Relaxed surfaces of ZnIr3 (R-3m)

Miller indices refer to the conventional cell with roughly a = 2.7 Å, c = 26.1 Å. A slab's termination, or an adsorbate's site, needn't be the most stable one. Unless it was free, the lattice is the bulk crystal's, which may come from another functional.

A (10-14) slab (21 Ir and 7 Zn atoms), relaxed in PBEsol:
28
Lattice="2.7163 0 0 0 9.2366 0 0 0 27.6085" pbc="T T F"
Zn 1.358 8.441 6.946
Ir 0 1.528 7.243
Ir 0 6.116 7.219
Ir 1.358 3.826 7.257
Zn 0 9.188 9.312
Ir 1.358 2.251 9.418
Ir 0 4.609 9.409
Ir 1.358 6.942 9.367
Zn 1.358 0.771 11.577
Ir 0 3.08 11.605
Ir 1.358 5.396 11.592
Ir 0 7.728 11.569
Zn 0 1.598 13.804
Ir 1.358 3.892 13.825
Ir 0 6.216 13.804
Ir 1.358 8.54 13.784
Ir 0 0.115 16.003
Zn 1.358 2.424 16.031
Ir 0 4.704 16.04
Ir 1.358 7.036 16.016
Ir 1.358 0.944 18.191
Ir 1.358 5.489 18.242
Ir 0 7.823 18.2
Zn 0 3.244 18.297
Ir 0 1.667 20.365
Ir 0 6.316 20.39
Ir 1.358 8.606 20.352
Zn 1.358 3.991 20.662

A (0001) slab (6 Ir and 2 Zn atoms), relaxed in PBEsol with the first 4 atoms held:
8
Lattice="2.7163 0 0 -1.3582 2.3524 0 0 0 29.5425" pbc="T T F"
Ir 1.358 0.784 11.504
Ir 0 0 13.695
Zn 0 1.568 15.848
Ir 1.358 0.784 18.001
Zn 0 0 7.155
Ir 0 1.568 9.305
Ir 0 0 20.181
Ir 0 1.568 22.343

A (20-25) slab (54 Ir and 18 Zn atoms), relaxed in PBEsol:
72
Lattice="2.7163 0 0 0 35.6247 0 0 0 24.6462" pbc="T T F"
Zn 0 0.123 7.266
Ir 1.358 2.345 7.55
Ir 0 20.431 7.468
Ir 0 4.612 7.817
Ir 1.358 22.607 7.802
Ir 1.358 6.876 8.072
Zn 0 9.198 8.087
Ir 0 24.826 8.126
Zn 1.358 27.111 8.113
Ir 1.358 11.432 8.691
Ir 0 29.291 8.724
Ir 0 13.696 8.955
Ir 1.358 31.543 8.999
Zn 0 18.243 9.09
Ir 0 33.815 9.103
Ir 1.358 15.958 9.157
Zn 1.358 0.479 9.472
Ir 1.358 20.56 9.687
Ir 0 2.759 9.778
Ir 1.358 5.092 10.057
Ir 0 22.944 10.058
Ir 0 7.41 10.299
Ir 1.358 25.272 10.358
Zn 1.358 9.643 10.544
Zn 0 27.494 10.616
Ir 0 11.918 10.948
Ir 1.358 29.748 10.981
Ir 1.358 14.258 11.19
Ir 0 32.084 11.231
Ir 0 16.578 11.392
Ir 1.358 34.378 11.42
Zn 1.358 18.834 11.611
Zn 0 1.047 11.76
Ir 0 21.115 11.991
Ir 1.358 3.315 12.06
Ir 0 5.618 12.323
Ir 1.358 23.43 12.323
Ir 1.358 7.921 12.587
Ir 0 25.746 12.656
Zn 0 10.189 12.886
Zn 1.358 28.027 13.036
Ir 1.358 12.483 13.226
Ir 0 30.283 13.254
Ir 0 14.777 13.415
Ir 1.358 32.603 13.456
Ir 1.358 17.113 13.665
Ir 0 34.943 13.698
Zn 0 19.366 14.03
Zn 1.358 1.594 14.102
Ir 0 3.826 14.347
Ir 1.358 21.589 14.288
Ir 1.358 6.144 14.589
Ir 0 23.917 14.588
Ir 0 8.477 14.868
Ir 1.358 26.301 14.959
Zn 1.358 10.757 15.174
Ir 0 13.046 15.543
Ir 1.358 30.902 15.489
Ir 1.358 15.318 15.647
Zn 0 28.617 15.557
Ir 0 33.165 15.691
Ir 0 17.57 15.922
Ir 1.358 35.429 15.955
Zn 1.358 19.75 16.533
Ir 0 22.035 16.52
Zn 0 2.038 16.559
Ir 1.358 4.361 16.574
Ir 0 6.624 16.829
Ir 1.358 24.254 16.844
Ir 1.358 8.891 17.096
Ir 0 26.43 17.178
Zn 0 11.113 17.38

A (10-17) slab (42 Ir and 14 Zn atoms), relaxed in PBEsol:
56
Lattice="2.7163 0 0 0 20.5529 0 0 0 28.2411" pbc="T T F"
Zn 0 20.243 7.037
Ir 1.358 18.187 7.736
Ir 0 7.953 7.775
Ir 1.358 5.774 8.27
Ir 0 16 8.271
Ir 0 3.552 8.734
Ir 1.358 13.786 8.756
Zn 1.358 1.267 8.899
Zn 0 11.498 8.885
Ir 1.358 9.328 9.578
Ir 0 19.579 9.624
Ir 0 7.033 10.204
Ir 1.358 17.293 10.197
Ir 1.358 4.721 10.713
Ir 0 14.996 10.718
Zn 0 2.446 11.087
Zn 1.358 12.713 11.1
Ir 1.358 0.245 11.593
Ir 0 10.524 11.606
Ir 1.358 8.273 12.136
Ir 0 18.533 12.15
Ir 0 6.009 12.659
Ir 1.358 16.276 12.672
Zn 1.358 3.745 13.112
Zn 0 14.02 13.123
Ir 0 1.515 13.586
Ir 1.358 11.794 13.597
Ir 0 9.536 14.121
Ir 1.358 19.812 14.121
Ir 1.358 7.278 14.644
Ir 0 17.557 14.655
Zn 0 5.052 15.118
Zn 1.358 15.327 15.129
Ir 1.358 2.796 15.569
Ir 0 13.063 15.583
Ir 0 0.539 16.091
Ir 1.358 10.798 16.105
Ir 0 8.548 16.635
Ir 1.358 18.827 16.648
Zn 1.358 6.359 17.141
Zn 0 16.626 17.154
Ir 0 4.076 17.523
Ir 1.358 14.351 17.528
Ir 1.358 1.779 18.044
Ir 0 12.039 18.037
Ir 0 20.046 18.617
Ir 1.358 9.744 18.663
Zn 1.358 17.805 19.342
Zn 0 7.574 19.356
Ir 1.358 5.286 19.485
Ir 0 15.52 19.507
Ir 0 3.071 19.97
Ir 1.358 13.298 19.971
Ir 1.358 0.885 20.505
Ir 0 11.119 20.466
Zn 0 19.381 21.204

A (20-25) slab (27 Ir and 9 Zn atoms), relaxed in PBEsol with the first 14 atoms held:
36
Lattice="2.7163 0 0 -1.3582 17.8123 0 0 0 24.3552" pbc="T T F"
Ir 0 7.41 10.311
Zn 1.358 9.683 10.602
Ir 0 11.956 10.893
Ir 1.358 14.265 11.176
Ir 0 16.575 11.458
Zn 0 1.036 11.749
Ir 1.358 3.308 12.04
Ir 0 5.618 12.323
Ir 1.358 7.928 12.606
Zn 0 10.201 12.897
Ir 1.358 12.473 13.188
Ir 0 14.783 13.47
Ir 1.358 17.093 13.753
Zn 1.358 1.553 14.044
Zn 0 0.143 7.258
Ir 1.358 2.362 7.532
Ir 0 4.628 7.811
Ir 1.358 6.891 8.08
Zn 0 9.213 8.12
Ir 1.358 11.454 8.664
Ir 0 13.737 8.942
Ir 1.358 16.019 9.114
Zn 1.358 0.48 9.471
Ir 0 2.761 9.76
Ir 1.358 5.097 10.053
Ir 0 3.789 14.324
Ir 1.358 6.123 14.575
Ir 0 8.507 14.899
Ir 0 13.049 15.448
Zn 1.358 10.791 15.458
Ir 1.358 15.306 15.71
Ir 0 17.574 15.985
Ir 1.358 4.263 16.54
Zn 0 1.964 16.557
Ir 0 6.487 16.827
Ir 1.358 8.664 17.123

A (10-17) slab (21 Ir and 7 Zn atoms), relaxed in PBEsol with the first 10 atoms held:
28
Lattice="2.7163 0 0 -1.3582 10.2764 0 0 0 27.754" pbc="T T F"
Ir 1.358 0.274 11.625
Ir 1.358 8.279 12.132
Ir 0 6.008 12.639
Zn 1.358 3.769 13.126
Ir 0 1.53 13.613
Ir 0 9.536 14.121
Ir 1.358 7.265 14.628
Zn 0 5.026 15.115
Ir 1.358 2.787 15.602
Ir 0 0.516 16.109
Zn 1.358 10.019 7.037
Ir 0 7.962 7.729
Ir 1.358 5.773 8.251
Ir 0 3.553 8.727
Zn 1.358 1.285 8.913
Ir 1.358 9.341 9.629
Ir 0 7.048 10.18
Ir 1.358 4.738 10.691
Zn 0 2.467 11.099
Ir 0 8.532 16.633
Zn 1.358 6.343 17.142
Ir 0 4.076 17.537
Ir 1.358 1.758 18.043
Ir 1.358 9.738 18.662
Zn 0 7.556 19.353
Ir 1.358 5.256 19.507
Ir 0 3.033 19.974
Ir 1.358 0.844 20.468

A (01-18) slab (21 Ir and 7 Zn atoms), relaxed in PBEsol:
28
Lattice="2.7163 0 0 0 10.7158 0 0 0 25.7853" pbc="T T F"
Zn 0 2.458 7.059
Ir 0 5.145 7.229
Ir 0 7.825 7.322
Ir 0 10.513 7.266
Zn 1.358 1.114 9.042
Ir 1.358 3.744 9.03
Ir 1.358 6.431 9.092
Ir 1.358 9.166 9.119
Ir 0 2.381 10.957
Ir 0 5.064 10.984
Ir 0 7.757 11.016
Zn 0 10.443 11.003
Ir 1.358 1 12.876
Ir 1.358 3.68 12.893
Ir 1.358 6.36 12.909
Zn 1.358 9.038 12.893
Ir 0 2.295 14.801
Ir 0 4.979 14.828
Zn 0 7.632 14.782
Ir 0 10.318 14.769
Ir 1.358 0.928 16.694
Zn 1.358 6.245 16.744
Ir 1.358 8.909 16.667
Ir 1.358 3.615 16.755
Ir 0 7.562 18.52
Ir 0 10.251 18.463
Ir 0 2.214 18.556
Zn 0 4.901 18.727

A (01-12) slab (21 Ir and 7 Zn atoms), relaxed in PBEsol:
28
Lattice="2.7163 0 0 0 8.8282 0 0 0 30.5316" pbc="T T F"
Ir 0 1.541 7.365
Zn 0 7.876 8.271
Ir 1.358 3.506 8.42
Ir 0 5.543 9.383
Ir 1.358 1.053 9.533
Zn 1.358 7.508 10.602
Ir 0 3.113 10.683
Ir 1.358 5.162 11.728
Ir 0 0.662 11.825
Ir 1.358 2.703 12.946
Zn 0 7.133 12.949
Ir 0 4.751 14.05
Ir 1.358 0.287 14.157
Ir 0 2.325 15.266
Zn 1.358 6.739 15.266
Ir 1.358 4.362 16.375
Ir 0 8.726 16.481
Ir 1.358 1.946 17.586
Zn 0 6.344 17.583
Ir 0 3.987 18.707
Ir 1.358 8.316 18.804
Ir 0 1.536 19.849
Zn 1.358 5.969 19.93
Ir 1.358 3.596 20.998
Ir 0 7.935 21.148
Ir 1.358 1.143 22.111
Zn 0 5.602 22.261
Ir 0 3.109 23.166

A (10-11) slab (42 Ir and 14 Zn atoms), relaxed in PBEsol:
56
Lattice="2.7163 0 0 0 17.4461 0 0 0 30.7201" pbc="T T F"
Zn 0 0.086 7.283
Ir 0 11.143 7.842
Ir 1.358 2.232 7.867
Ir 0 4.431 8.433
Ir 1.358 13.263 8.428
Ir 1.358 6.625 8.948
Ir 0 15.446 8.878
Zn 0 8.867 9.18
Zn 1.358 0.19 9.549
Ir 0 2.376 10.145
Ir 1.358 11.086 10.079
Ir 1.358 4.655 10.718
Ir 0 13.383 10.715
Ir 0 6.93 11.236
Ir 1.358 15.643 11.226
Zn 1.358 9.117 11.751
Zn 0 0.403 11.879
Ir 0 11.331 12.428
Ir 1.358 2.626 12.465
Ir 0 4.876 13.02
Ir 1.358 13.586 13.012
Ir 1.358 7.135 13.57
Ir 0 15.846 13.577
Zn 1.358 0.623 14.217
Zn 0 9.347 14.154
Ir 0 2.844 14.807
Ir 1.358 11.568 14.79
Ir 1.358 5.102 15.36
Ir 0 13.825 15.36
Ir 0 7.359 15.913
Ir 1.358 16.081 15.93
Zn 1.358 9.581 16.503
Zn 0 0.856 16.566
Ir 0 11.804 17.143
Ir 1.358 3.068 17.15
Ir 0 5.328 17.701
Ir 1.358 14.063 17.708
Ir 1.358 7.578 18.255
Ir 0 16.318 18.292
Zn 0 9.8 18.841
Zn 1.358 1.086 18.969
Ir 0 3.273 19.484
Ir 1.358 12.007 19.494
Ir 1.358 5.548 20.002
Ir 0 14.267 20.005
Ir 0 7.828 20.575
Ir 1.358 16.564 20.641
Zn 1.358 10.014 21.171
Zn 0 1.336 21.54
Ir 1.358 3.579 21.772
Ir 0 12.204 21.842
Ir 0 5.773 22.287
Ir 1.358 14.386 22.292
Ir 1.358 7.971 22.853
Ir 0 16.506 22.878
Zn 0 10.117 23.437

A (1 1 -2 12) slab (27 Ir and 9 Zn atoms), relaxed in PBEsol:
36
Lattice="4.7048 0 0 1.5683 10.2465 0 0 0 23.5525" pbc="T T F"
Zn 4.107 3.814 7.111
Ir 3.174 6.365 7.314
Ir 4.707 1.23 7.375
Ir 2.388 8.926 7.398
Zn 1.696 3.08 8.047
Ir 2.391 0.499 8.237
Ir 5.513 5.638 8.302
Ir 4.727 8.171 8.289
Ir 3.12 4.864 9.436
Zn 3.933 2.374 9.481
Ir 2.326 7.448 9.538
Ir 6.227 10.046 9.554
Zn 1.595 1.607 10.571
Ir 0.803 4.136 10.596
Ir 4.704 6.71 10.652
Ir 3.915 9.303 10.674
Ir 3.143 3.443 11.739
Zn 3.921 0.885 11.776
Ir 2.352 6.009 11.776
Ir 1.561 8.575 11.814
Ir 0.789 2.714 12.879
Ir 4.705 5.308 12.901
Zn 1.541 0.164 12.982
Ir 3.901 7.882 12.957
Ir 3.183 1.971 13.999
Ir 2.378 4.569 14.015
Ir 1.584 7.153 14.117
Zn 5.477 9.644 14.072
Ir 0.745 1.272 15.315
Ir 4.682 3.846 15.263
Ir 3.896 6.379 15.25
Zn 3.009 8.937 15.505
Ir 3.134 0.541 16.177
Ir 2.316 3.092 16.155
Ir 1.53 5.652 16.239
Zn 5.302 8.203 16.442
